Relaxed structures: amorphous SiO2/HfO2 with an oxide layer of 50% Ho and 50% Tc

Each slab has the added oxide between SiO2 below and HfO2 above. Learned potentials melted, quenched and relaxed it. DFT then relaxed only its middle, for up to 12 steps.

A slab (Hf24Ho4O116Si24Tc4), relaxed in r2SCAN:
172
Lattice="10.5 0 0 0 10.5 0 0 0 31" pbc="T T F"
O 3.287 2.171 5.241
O 3.533 9.895 5.185
O 1.272 0.677 5.274
O 3.229 7.18 5.535
O 9.991 2.781 5.628
Si 2.821 0.724 5.788
O 2.45 4.68 5.752
O 5.011 3.895 5.929
O 9.232 0.253 5.977
Si 0.002 1.269 6.035
O 7.404 2.807 6.085
Si 3.462 3.5 6.148
Si 3.416 8.642 6.216
Si 2.376 6.126 6.446
Si 8.826 3.444 6.556
O 0.836 6.633 6.608
O 8.62 5.064 6.655
Si 6.089 3.212 6.932
O 1.993 8.897 7.012
O 4.726 8.61 7.149
O 7.237 9.408 7.103
O 6.768 6.92 7.349
Si 8.752 9.887 7.277
O 3.221 0.674 7.395
O 9.786 8.64 7.449
Si 0.744 7.982 7.538
O 0.48 1.343 7.595
O 3.233 3.182 7.747
O 5.498 1.942 7.755
Si 7.53 5.58 7.771
Si 6.188 8.374 7.767
O 6.457 4.384 7.984
O 3.021 6.167 7.961
O 9.069 2.975 8.098
Si 3.953 1.817 8.296
O 8.807 0.345 8.596
Si 9.789 1.639 8.655
O 1.134 7.554 9.076
O 8.214 5.667 9.254
Si 2.538 6.782 9.389
O 6.082 8.582 9.367
O 3.852 1.732 9.864
O 3.67 7.764 9.972
O 10.298 1.915 10.138
O 2.367 5.632 10.52
Si 4.957 8.552 10.54
O 6.965 3.647 10.711
Si 8.02 4.898 10.672
O 4.444 9.991 10.99
O 9.431 4.236 11.197
Si 4.272 1.05 11.268
Si 9.785 2.655 11.489
O 7.39 5.981 11.704
O 5.688 1.611 11.793
O 4.721 5.467 11.822
Si 3.122 5.331 11.919
O 5.596 7.889 11.863
O 8.414 1.936 12.01
Si 6.923 2.631 11.996
O 3.009 1.307 12.239
O 2.723 3.882 12.431
Si 5.967 6.398 12.356
O 0.523 2.466 12.502
Si 2.092 2.473 12.892
O 2.559 6.432 13.045
O 10.295 7.224 13.191
O 6.733 3.403 13.392
O 6.061 6.261 13.961
Tc 1.047 6.569 14.088
O 2.203 2.284 14.466
O 0.614 5.023 14.564
Hf 6.458 4.582 14.919
O 3.89 8.934 14.892
O 4.699 3.864 15.521
O 1.308 7.534 15.469
O 8.368 4.778 15.566
Si 2.096 2.231 16.048
O 4.07 6.492 16.221
Tc 4.328 8.194 16.319
O 0.636 1.682 16.484
O 3.282 1.274 16.633
O 2.28 3.728 16.715
O 5.995 8.485 16.664
O 6.338 4.942 17.194
Hf 4.321 4.548 17.285
Hf 8.396 5.099 17.429
O 5.784 0.741 17.452
O 10.304 5.929 17.613
O 3.419 8.795 17.667
Si 4.376 1.362 17.832
O 9.028 9.962 17.817
Hf 10.401 0.948 18.162
O 9.399 3.429 18.23
Hf 1.03 4.393 18.232
O 7.922 7.153 18.217
Ho 6.968 9.726 18.318
Ho 10.166 8.03 18.422
O 4.342 2.88 18.46
O 2.795 5.527 18.501
O 1.04 9.874 18.481
O 1.374 2.428 19.096
O 3.741 0.602 19.162
Hf 2.625 9.44 19.667
O 5.932 5.813 19.764
O 9.383 1.243 19.95
O 8.477 5.225 19.878
Tc 7.442 6.688 20.02
O 6.5 8.406 20.029
O 0.839 4.95 20.129
O 1.325 7.814 20.104
O 6.135 0.519 20.248
Hf 8.665 3.111 20.191
O 6.795 3.306 20.181
O 9.197 7.739 20.322
Hf 2.955 2.225 20.438
O 3.897 7.956 20.375
Hf 2.882 6.154 20.52
O 3.542 4.211 20.739
O 2.045 0.264 20.991
Ho 5.499 4.203 21.649
Ho 0.18 0.945 21.79
O 7.199 6.764 21.783
Hf 0.07 7.661 21.828
Hf 5.413 8.044 21.811
O 1.679 2.687 21.94
Tc 6.04 0.678 21.955
O 4.537 2.096 21.98
O 9.576 3.031 22.037
Hf 0.692 4.448 22.05
O 1.746 6.225 22.182
O 4.497 6.223 22.2
O 7.105 1.973 22.277
O 4.476 9.777 22.323
O 9.68 5.977 22.421
O 9.921 9.495 22.376
O 6.928 9.731 22.365
O 0.314 0.841 24.026
O 5.562 0.851 24.012
O 0.316 4.343 24.029
O 5.563 4.348 24.013
O 0.315 7.845 24.03
O 5.564 7.849 24.009
O 3.035 0.845 24.208
O 8.288 0.854 24.219
O 3.038 4.348 24.211
O 8.29 4.351 24.218
O 3.035 7.848 24.206
O 8.292 7.852 24.218
Hf 4.155 2.597 24.494
Hf 9.406 2.601 24.513
Hf 4.154 6.1 24.493
Hf 9.406 6.1 24.514
Hf 4.154 9.598 24.491
Hf 9.406 9.603 24.512
Hf 1.573 0.843 25.606
Hf 6.814 0.853 25.601
Hf 1.575 4.344 25.608
Hf 6.816 4.352 25.601
Hf 1.574 7.845 25.608
Hf 6.816 7.852 25.598
O 0.283 2.594 25.982
O 2.725 2.594 26.025
O 5.525 2.604 25.969
O 7.966 2.604 26.036
O 0.278 6.093 25.986
O 2.721 6.099 26.026
O 5.523 6.105 25.967
O 7.963 6.102 26.03
O 0.279 9.601 25.985
O 2.723 9.592 26.026
O 5.523 9.602 25.965
O 7.963 9.604 26.031

A slab (Hf24Ho4O116Si24Tc4), relaxed in r2SCAN:
172
Lattice="10.5 0 0 0 10.5 0 0 0 31" pbc="T T F"
O 6.418 1.572 5.436
O 4.098 6.416 5.437
O 6.151 4.342 5.462
O 1.29 6.825 5.481
O 8.534 3.008 5.609
O 9.166 7.465 5.581
O 7.341 9.453 5.742
O 0.769 2.7 6.008
Si 6.956 3.012 6.005
O 6.619 6.899 6.013
O 4.811 10.078 6.001
O 10.021 4.987 6.07
Si 5.498 5.743 6.069
Si 6.309 0.128 6.195
Si 10.364 6.546 6.211
Si 2.75 7.057 6.176
Si 7.791 7.989 6.295
Si 9.867 3.431 6.416
O 2.774 8.665 6.407
O 2.642 0.963 6.466
Si 3.431 10.082 6.829
Si 2.055 2.389 6.964
O 3.116 3.634 6.984
O 6.863 2.955 7.638
O 5.06 5.32 7.575
O 2.64 6.227 7.57
O 6.517 0.387 7.78
O 10.346 6.828 7.822
Si 3.524 4.917 7.928
O 8.091 8.083 7.903
O 9.66 3.035 7.991
O 3.594 10.123 8.436
O 1.585 2.335 8.522
Si 6.589 1.735 8.665
Si 9.029 7.041 8.742
O 8.13 5.674 8.916
Si 0.167 2.637 9.195
O 5.117 1.533 9.42
O 3.102 4.669 9.478
Si 4.265 0.176 9.784
O 7.525 1.907 9.941
O 10.081 1.382 9.992
O 9.745 7.676 10.055
O 0.538 3.866 10.177
O 5.141 9.433 10.498
O 2.998 0.694 10.631
Si 1.944 4.566 10.636
Si 7.67 5.749 10.573
O 6.595 7.01 10.809
O 7.126 4.296 10.963
O 1.288 6.024 11.068
Si 7.35 2.732 11.325
Si 10.381 6.811 11.293
Si 5.571 8.165 11.45
Si 9.813 1.212 11.597
O 8.996 5.941 11.566
O 2.643 3.676 11.807
O 4.879 4.675 11.954
O 4.205 7.471 12.04
O 9.217 10.291 11.97
Si 2.27 0.822 12.068
O 5.956 2.315 12.123
O 8.738 2.397 12.079
O 0.808 1.505 12.208
O 0.22 7.837 12.516
O 2.073 9.783 12.489
Tc 4.382 3.23 12.649
O 6.394 8.781 12.783
O 3.384 1.622 12.948
Si 1.266 8.785 13.443
Si 3.712 6.989 13.541
Ho 8.825 9.094 13.643
O 10.436 4.493 13.949
O 3.217 5.547 13.926
O 2.497 7.968 14.152
O 4.621 3.459 14.281
Si 5.78 8.73 14.343
O 8.448 0.821 14.441
O 5.078 7.249 14.444
O 0.248 9.43 14.475
O 9.345 6.973 14.612
O 4.584 9.714 14.737
Tc 10.158 5.568 15.207
O 7.073 8.928 15.295
O 0.244 1.563 15.918
Tc 9.074 1.173 15.992
Ho 3.802 5.151 16.013
O 1.139 5.927 15.963
O 5.86 4.743 16.229
O 9.048 4.85 16.341
Hf 3.619 9.114 16.411
O 8.191 2.431 16.697
O 2.345 0.013 16.814
O 3.325 3.217 17.035
O 8.773 10.246 16.958
O 3.841 7.181 17.052
Hf 1.968 1.908 17.421
Hf 7.248 5.19 17.422
O 7.335 7.128 17.405
O 5.154 9.88 17.414
Hf 7.041 9.014 17.515
O 0.502 3.204 17.942
O 5.936 5.045 18.979
O 8.447 4.554 19.097
O 0.235 9.009 19.051
O 3.049 1.477 19.157
O 8.291 9.184 19.234
O 0.476 1.116 19.323
O 5.75 1.419 19.28
Ho 4.514 3.288 19.33
O 3.123 5.029 19.292
Ho 4.449 6.801 19.283
O 5.904 8.556 19.252
O 3.169 8.714 19.339
O 8.612 1.286 19.441
Hf 9.754 3.072 19.452
Hf 4.676 10.239 19.643
Tc 9.858 10.224 19.858
O 0.869 6.703 20.534
O 0.794 3.364 20.731
Hf 7.248 5.033 20.799
Hf 1.908 8.345 20.838
Hf 1.999 1.55 20.902
Hf 7.058 1.595 20.866
Hf 1.967 5.098 20.863
Hf 7.207 8.314 20.899
O 6.066 3.341 20.983
O 6.023 6.682 20.954
O 6.122 10.218 21.132
O 0.697 10.139 21.219
O 3.284 3.137 21.29
O 8.594 3.177 21.312
O 3.282 6.814 21.323
O 8.508 6.754 21.306
O 8.747 10.128 21.346
O 3.341 10.417 21.29
O 2.181 1.492 22.969
O 7.431 1.492 22.972
O 2.181 4.995 22.969
O 7.431 4.993 22.971
O 2.181 8.492 22.968
O 7.431 8.491 22.971
O 4.71 1.491 23.167
O 9.958 1.489 23.171
O 4.71 4.991 23.166
O 9.958 4.989 23.169
O 4.709 8.492 23.165
O 9.959 8.49 23.168
Hf 3.597 3.242 23.452
Hf 8.846 3.239 23.457
Hf 3.597 6.741 23.451
Hf 8.846 6.739 23.456
Hf 3.598 10.243 23.453
Hf 8.848 10.238 23.456
Hf 0.934 1.489 24.556
Hf 6.183 1.49 24.556
Hf 0.934 4.988 24.556
Hf 6.184 4.99 24.556
Hf 0.935 8.488 24.555
Hf 6.182 8.491 24.555
O 2.229 3.241 24.924
O 7.479 3.242 24.93
O 2.231 6.742 24.927
O 7.48 6.742 24.931
O 2.231 10.241 24.925
O 7.48 10.24 24.929
O 5.038 3.242 24.98
O 10.289 3.239 24.984
O 5.039 6.742 24.978
O 10.29 6.739 24.981
O 5.038 10.242 24.978
O 10.289 10.238 24.981

A slab (Hf24Ho4O116Si24Tc4), relaxed in r2SCAN:
172
Lattice="10.5 0 0 0 10.5 0 0 0 31" pbc="T T F"
O 5.259 4.156 5.441
O 2.559 4.74 5.371
O 4.433 6.752 5.385
O 10.474 4.151 5.708
Si 4.066 5.213 5.819
O 2.59 8.597 5.817
O 5.955 1.586 5.925
O 5.133 9.379 5.88
O 7.864 3.404 6.118
O 10.284 9.016 6.096
Si 4.122 8.143 6.224
Si 6.244 3.152 6.305
Si 1.242 4.993 6.322
O 0.971 6.608 6.354
O 7.634 10.082 6.382
Si 6.064 0.06 6.539
Si 1.165 8.214 6.525
Si 9.262 3.897 6.783
Si 8.955 9.348 7.021
O 3.843 5.244 7.418
O 9.126 5.378 7.425
O 8.441 7.936 7.595
O 4.256 7.725 7.822
O 5.896 3.523 7.851
O 1.379 4.453 7.874
O 5.434 0.229 8.039
O 9.848 2.943 7.997
O 1.408 8.662 8.058
O 6.817 6.023 8.198
O 9.446 10.3 8.235
Si 8.358 6.497 8.275
Si 3.867 6.323 8.611
Si 6.134 4.733 8.912
Si 0.545 3.571 8.972
Si 5.982 0.488 9.534
O 2.584 6.69 9.469
Si 1.623 7.989 9.525
O 7.575 0.861 9.636
O 4.85 5.503 9.603
O 1.533 2.596 9.72
Si 9.074 0.17 9.803
O 8.541 6.389 9.859
O 5.066 1.719 10.049
O 0.256 7.328 10.014
O 10.442 4.58 10.06
O 6.829 4.052 10.223
O 10.403 0.873 10.439
Si 9.956 6.033 10.512
O 5.578 9.709 10.473
O 2.093 8.999 10.694
O 8.732 9.534 10.951
Si 1.167 1.769 11.072
O 2.79 1.444 11.457
Si 4.353 1.844 11.477
Si 6.434 4.121 11.798
O 4.885 3.308 12.062
O 9.836 5.964 12.095
Si 5.311 9.633 12.084
Si 2.287 8.845 12.331
O 0.652 2.383 12.443
O 5.093 0.747 12.507
O 6.575 5.543 12.507
O 3.958 8.809 12.481
Si 8.351 9.367 12.52
O 6.728 9.114 12.723
O 7.34 3.216 12.818
O 1.417 7.522 12.855
O 1.659 10.069 13.127
Si 10.402 6.993 13.247
O 9.311 8.246 13.183
O 8.665 0.197 13.438
Ho 8.039 5.033 14.094
Ho 1.355 1.326 14.152
Ho 5.636 2.642 14.246
O 10.079 6.063 14.5
O 3.456 1.878 14.577
Si 8.479 0.715 14.959
O 2.278 5.705 15.112
O 7.602 7.13 15.101
O 7.291 1.71 15.278
O 6.402 4.34 15.326
O 4.812 10.097 15.433
O 9.917 1.328 15.486
O 8.109 9.846 15.927
O 2.188 0.341 16.077
Tc 3.872 0.806 16.123
O 9.972 7.832 16.294
Tc 8.336 8.098 16.284
O 4.959 2.304 16.409
O 1.298 3.422 16.47
O 8.796 4.011 16.632
Tc 2.082 5.02 16.615
Hf 9.885 2.572 17.188
Ho 6.712 3.41 17.224
O 3.642 4.904 17.272
O 1.101 6.038 17.635
O 7.705 7.524 17.783
O 4.082 0.537 17.878
O 8.221 1.732 17.937
O 0.705 0.824 18.126
O 10.419 2.759 19.23
O 6.297 4.901 19.264
O 5.978 2.273 19.369
O 2.629 7.537 19.489
O 9.67 7.67 19.501
O 2.53 2.207 19.575
O 9.557 5.165 19.552
O 5.99 7.405 19.629
O 6.069 10.227 19.573
Hf 7.663 0.998 19.715
O 2.585 5.04 19.699
O 2.435 10.352 19.677
Hf 4.34 1.043 19.829
Tc 0.952 1.056 19.811
Hf 0.835 6.367 19.813
Hf 7.88 6.436 19.782
O 9.625 0.207 19.877
Hf 4.273 6.359 19.905
Hf 6.144 3.712 20.927
O 7.956 2.565 20.961
Hf 9.657 3.733 20.981
Hf 2.585 3.621 21.07
Hf 2.568 8.861 21.082
Hf 6.069 8.87 21.077
Hf 9.59 8.989 21.055
O 4.367 2.574 21.24
O 0.803 2.354 21.337
O 0.847 7.768 21.341
O 7.869 7.79 21.267
O 4.276 7.735 21.396
O 0.808 5.015 21.481
O 4.474 5.063 21.452
O 7.806 5.078 21.459
O 0.866 10.308 21.458
O 4.317 10.277 21.474
O 7.776 10.266 21.505
O 2.59 3.902 23.161
O 6.092 3.902 23.162
O 9.593 3.902 23.16
O 2.592 9.151 23.163
O 6.09 9.151 23.163
O 9.593 9.151 23.163
O 2.592 1.176 23.355
O 6.092 1.177 23.357
O 9.589 1.177 23.355
O 2.591 6.428 23.353
O 6.091 6.428 23.356
O 9.591 6.427 23.355
Hf 0.84 0.062 23.645
Hf 4.341 0.062 23.646
Hf 7.84 0.062 23.646
Hf 0.84 5.312 23.643
Hf 4.341 5.313 23.644
Hf 7.841 5.313 23.644
Hf 2.592 2.648 24.744
Hf 6.092 2.648 24.745
Hf 9.591 2.649 24.744
Hf 2.591 7.898 24.745
Hf 6.092 7.898 24.746
Hf 9.592 7.898 24.746
O 0.84 3.942 25.118
O 4.34 3.942 25.118
O 7.843 3.942 25.118
O 0.842 9.193 25.12
O 4.341 9.192 25.121
O 7.841 9.191 25.12
O 0.84 1.501 25.168
O 4.341 1.501 25.171
O 7.841 1.5 25.173
O 0.842 6.75 25.169
O 7.842 6.75 25.172
O 4.34 6.75 25.17

A slab (Hf24Ho4O116Si24Tc4), relaxed in r2SCAN:
172
Lattice="10.5 0 0 0 10.5 0 0 0 31" pbc="T T F"
O 8.712 0.802 5.372
O 3.571 0.845 5.539
O 0.924 1.578 5.486
O 3.072 6.178 5.527
O 9.361 3.34 5.614
O 2.744 3.464 5.627
O 8.337 8.736 5.813
O 6.132 10.405 5.77
O 0.664 5.128 5.935
Si 9.87 1.815 5.951
O 8.807 6.131 6.023
O 4.128 8.732 5.997
Si 2.43 1.911 6.056
Si 7.721 10.218 6.115
Si 2.249 4.91 6.176
Si 4.583 10.281 6.296
Si 9.651 4.77 6.357
Si 3.612 7.319 6.584
Si 8.448 7.494 6.853
O 4.711 6.505 7.462
O 7.008 7.413 7.547
O 9.931 1.533 7.555
O 2.352 7.602 7.593
O 2.51 1.845 7.683
O 7.852 10.403 7.728
O 2.392 4.998 7.801
O 4.439 0.126 7.899
O 9.295 4.494 7.93
O 9.434 7.773 8.131
O 7.606 2.42 8.224
O 6.715 4.896 8.312
Si 6.062 6.389 8.322
Si 8.604 1.15 8.409
Si 2.115 6.365 8.632
Si 3.667 1.329 8.701
Si 7.96 3.932 8.682
O 4.771 2.489 9.077
O 0.642 6.235 9.225
Si 9.948 7.267 9.538
O 5.686 6.896 9.812
O 3.068 6.415 9.919
O 8.969 0.858 9.964
O 3.265 0.582 10.085
O 2.664 3.527 10.249
O 8.212 3.847 10.276
O 0.128 8.473 10.346
O 8.74 6.605 10.387
Si 4.263 3.274 10.495
O 0.279 4.11 10.745
Si 4.467 6.329 10.708
O 4.862 4.734 10.903
Si 1.747 4.37 11.259
Si 9.338 3.848 11.435
Si 4.089 0.594 11.498
O 5.596 0.026 11.641
Si 9.22 0.871 11.584
O 4.308 2.213 11.742
Si 0.127 8.726 11.947
Si 8.512 6.531 12.023
O 4.226 7.394 11.955
O 10.401 10.337 12.002
O 9.519 2.385 12.078
O 7.94 0.459 12.431
O 3.268 10.061 12.436
O 9.052 5.048 12.472
O 2.259 5.143 12.46
O 6.98 6.601 12.47
O 9.46 7.754 12.566
O 1.551 8.225 12.56
Si 3.122 8.47 12.808
Si 6.518 0.042 12.999
O 6.615 9.089 13.657
Hf 5.709 7.429 13.782
O 5.93 0.977 14.201
O 3.803 8.146 14.217
O 9.925 9.557 14.451
O 0.863 7.467 15.327
O 8.925 1.685 15.376
O 6.207 6.832 15.53
O 3.779 0.657 15.756
Tc 0.228 8.993 15.805
O 1.453 10.196 15.995
Tc 5.42 1.06 16.068
O 5.878 2.671 16.151
O 6.499 10.147 16.441
O 3.793 5.686 16.817
O 9.254 8.884 16.849
Tc 9.04 2.203 16.971
O 8.624 3.821 17.039
Ho 1.837 6.367 17.136
Hf 5.319 6.702 17.245
O 0.124 1.772 17.558
O 0.54 4.95 17.619
O 1.136 8.434 17.754
Ho 2.959 10.012 17.779
O 4.921 1.06 17.936
O 7.945 1.2 17.952
O 4.25 8.322 17.956
Hf 7.758 9.536 17.98
O 5.961 5.088 18.445
O 6.776 7.852 18.435
O 1.79 6.641 19.494
O 9.249 9.78 19.54
Ho 0.285 4.774 19.648
O 1.574 10.141 19.573
O 6.609 10.128 19.632
O 1.628 2.982 19.668
O 9.327 3.057 19.729
O 4.242 3.315 19.695
O 9.561 6.779 19.723
Hf 0.471 8.285 19.686
Ho 0.239 1.368 19.872
O 4.561 6.439 19.892
Hf 5.329 8.454 19.908
O 4.097 10.129 19.855
Hf 5.455 1.335 19.999
O 6.56 3.119 20.029
Tc 5.437 4.674 20.058
O 6.817 5.249 21.068
Hf 2.853 6.569 21.242
O 6.974 8.193 21.195
Hf 8.213 2.985 21.295
Hf 2.734 3.075 21.277
Hf 8.392 6.697 21.312
Hf 8.102 10.012 21.282
O 6.95 1.226 21.438
O 1.677 8.314 21.389
Hf 2.724 10.118 21.355
O 1.785 4.884 21.491
O 1.68 1.317 21.631
O 9.419 1.264 21.712
O 4.24 1.424 21.656
O 4.337 4.784 21.68
O 9.315 4.833 21.746
O 4.223 8.333 21.709
O 9.492 8.404 21.794
O 3.083 3.081 23.406
O 8.337 3.099 23.406
O 3.088 6.57 23.412
O 8.34 6.598 23.404
O 3.082 10.093 23.415
O 8.334 10.087 23.414
O 0.359 3.092 23.608
O 5.612 3.09 23.594
O 0.367 6.593 23.605
O 5.613 6.586 23.595
O 0.361 10.089 23.62
O 5.606 10.091 23.61
Hf 4.491 1.341 23.896
Hf 9.748 1.342 23.898
Hf 4.492 4.836 23.89
Hf 9.747 4.844 23.891
Hf 4.499 8.335 23.893
Hf 9.747 8.339 23.903
Hf 1.831 3.088 24.995
Hf 7.076 3.094 24.986
Hf 1.831 6.584 24.997
Hf 7.081 6.589 24.986
Hf 1.832 10.088 25.003
Hf 7.079 10.091 24.994
O 0.68 1.342 25.428
O 3.121 1.341 25.372
O 5.929 1.347 25.419
O 8.367 1.348 25.36
O 0.678 4.842 25.424
O 3.121 4.827 25.366
O 5.926 4.84 25.415
O 8.368 4.848 25.357
O 0.683 8.334 25.434
O 3.123 8.331 25.36
O 5.932 8.337 25.418
O 8.371 8.34 25.37

A slab (Hf24Ho4O116Si24Tc4), relaxed in r2SCAN:
172
Lattice="10.5 0 0 0 10.5 0 0 0 31" pbc="T T F"
O 4.519 5.859 5.294
O 6.736 7.377 5.433
O 4.384 8.617 5.396
O 4.951 3.143 5.628
O 5.227 0.574 5.83
O 8.844 5.83 5.771
Si 5.155 7.275 5.817
O 8.979 3.137 5.97
O 2.621 10.382 6.083
O 0.638 4.596 6.227
Si 4.517 4.554 6.285
Si 4.161 9.939 6.302
Si 8.043 7.101 6.368
O 9.036 8.365 6.43
O 8.569 0.456 6.476
O 1.422 2.11 6.538
Si 9.541 4.578 6.487
Si 5.426 1.963 6.645
Si 8.461 1.982 6.992
O 3.075 4.313 6.978
Si 1.598 0.597 7.118
Si 1.624 3.633 7.092
O 6.899 2.22 7.211
Si 9.264 9.726 7.266
O 0.322 10.137 7.311
O 5.689 4.797 7.392
O 5.017 7.252 7.443
O 7.51 6.721 7.865
O 4.37 9.854 7.941
O 4.508 1.939 7.999
O 9.303 4.631 8.12
Si 6.006 6.187 8.164
O 9.339 2.092 8.373
O 2.257 0.732 8.597
O 1.1 3.578 8.645
O 8.564 9.489 8.733
Si 3.866 0.668 8.783
Si 10.008 3.449 9.005
O 5.65 6.24 9.752
Si 8.595 9.162 10.27
O 4.135 0.414 10.357
O 10.074 3.489 10.613
O 9.582 7.924 10.554
O 7.045 8.918 10.664
O 4.052 8.233 10.784
O 0.657 5.819 10.978
Si 4.891 6.844 11.075
O 9.066 10.475 11.144
O 2.297 3.722 11.425
Si 0.755 4.274 11.459
Si 3.942 9.72 11.465
O 3.888 5.754 11.676
Si 10.286 7 11.695
Si 6.533 8.787 12.201
Si 3.575 4.305 12.349
O 5.959 7.27 12.265
O 2.548 9.914 12.285
O 5.285 9.837 12.435
O 4.957 3.489 12.511
O 0.876 7.916 12.467
O 9.197 6.409 12.688
Si 8.903 10.454 12.751
O 0.295 4.145 13.03
O 7.814 9.258 13.108
Si 1.363 9.248 13.229
O 10.434 10.221 13.373
O 8.395 1.297 13.487
Ho 6.431 2.49 13.727
O 2.843 4.505 13.818
Si 1.403 3.904 14.285
O 4.375 1.671 14.378
Ho 9.22 5.486 14.535
O 1.443 2.344 14.586
O 1.816 9.035 14.733
Ho 10.238 1.279 15.159
O 7.785 3.714 15.178
O 7.619 7.141 15.162
O 0.582 4.739 15.405
O 6.362 1.795 15.815
O 10.006 7.242 15.753
O 4.682 8.786 15.875
Tc 4.37 1.602 16.121
O 2.98 0.727 16.512
Si 7.526 2.769 16.54
Tc 8.431 7.725 16.593
Ho 1.176 8.493 16.706
O 0.137 10.426 16.693
O 8.809 1.794 16.79
O 4.188 3.134 16.795
O 7.926 9.434 16.778
O 1.924 6.228 17.104
O 1.594 3.208 17.205
O 5.266 0.34 17.495
Tc 4.794 9.125 17.515
Tc 1.155 4.77 17.701
O 7.904 6.554 17.664
O 6.915 3.344 17.897
O 9.984 4.934 17.904
O 6.042 8.074 18.021
O 9.822 8.333 17.991
O 3.132 8.649 18.017
Hf 9.206 0.099 18.185
O 1.818 4.695 19.385
O 0.206 10.201 19.471
O 8.104 1.46 19.56
O 4.855 9.426 19.749
O 8.131 9.46 19.679
O 4.715 1.649 19.791
O 1.486 1.936 19.843
Hf 6.445 2.821 19.81
O 4.758 4.133 19.807
O 1.277 7.341 19.912
O 4.782 6.923 19.953
O 8.278 6.981 20.07
Hf 3.126 8.155 20.203
Hf 9.911 8.283 20.182
Hf 3.082 2.961 20.259
Hf 6.53 8.173 20.296
O 6.874 4.374 21.049
O 10.116 4.554 21.093
Hf 1.012 0.601 21.225
O 2.796 9.791 21.231
Hf 4.835 5.477 21.324
Hf 1.246 5.653 21.327
Hf 4.745 0.343 21.351
Hf 8.259 0.403 21.366
Hf 8.463 5.534 21.44
O 2.954 4.454 21.629
O 6.475 1.703 21.725
O 6.491 9.637 21.655
O 9.883 9.6 21.681
O 3.066 6.957 21.819
O 9.902 1.649 21.863
O 3.118 1.724 21.874
O 6.465 6.847 21.862
O 10.103 6.964 21.859
O 1.263 0.527 23.501
O 4.756 0.524 23.502
O 8.25 0.524 23.503
O 1.26 5.783 23.476
O 4.753 5.778 23.48
O 8.252 5.779 23.477
O 1.26 3.053 23.686
O 4.755 3.051 23.697
O 8.256 3.05 23.692
O 1.262 8.31 23.674
O 4.765 8.308 23.677
O 8.26 8.308 23.675
Hf 3.007 1.935 23.988
Hf 6.505 1.937 23.99
Hf 10.008 1.938 23.984
Hf 3.012 7.19 23.956
Hf 6.51 7.19 23.959
Hf 10.011 7.193 23.955
Hf 1.259 4.531 25.065
Hf 4.756 4.531 25.072
Hf 8.257 4.531 25.067
Hf 1.263 9.769 25.079
Hf 4.763 9.769 25.081
Hf 8.26 9.768 25.08
O 3.005 5.823 25.434
O 6.505 5.823 25.435
O 10.007 5.823 25.426
O 3.009 0.563 25.463
O 6.505 0.565 25.464
O 10.009 0.564 25.454
O 3.004 3.381 25.509
O 6.508 3.383 25.507
O 10.01 3.383 25.501
O 3.013 8.619 25.493
O 6.514 8.62 25.498
O 10.012 8.621 25.493
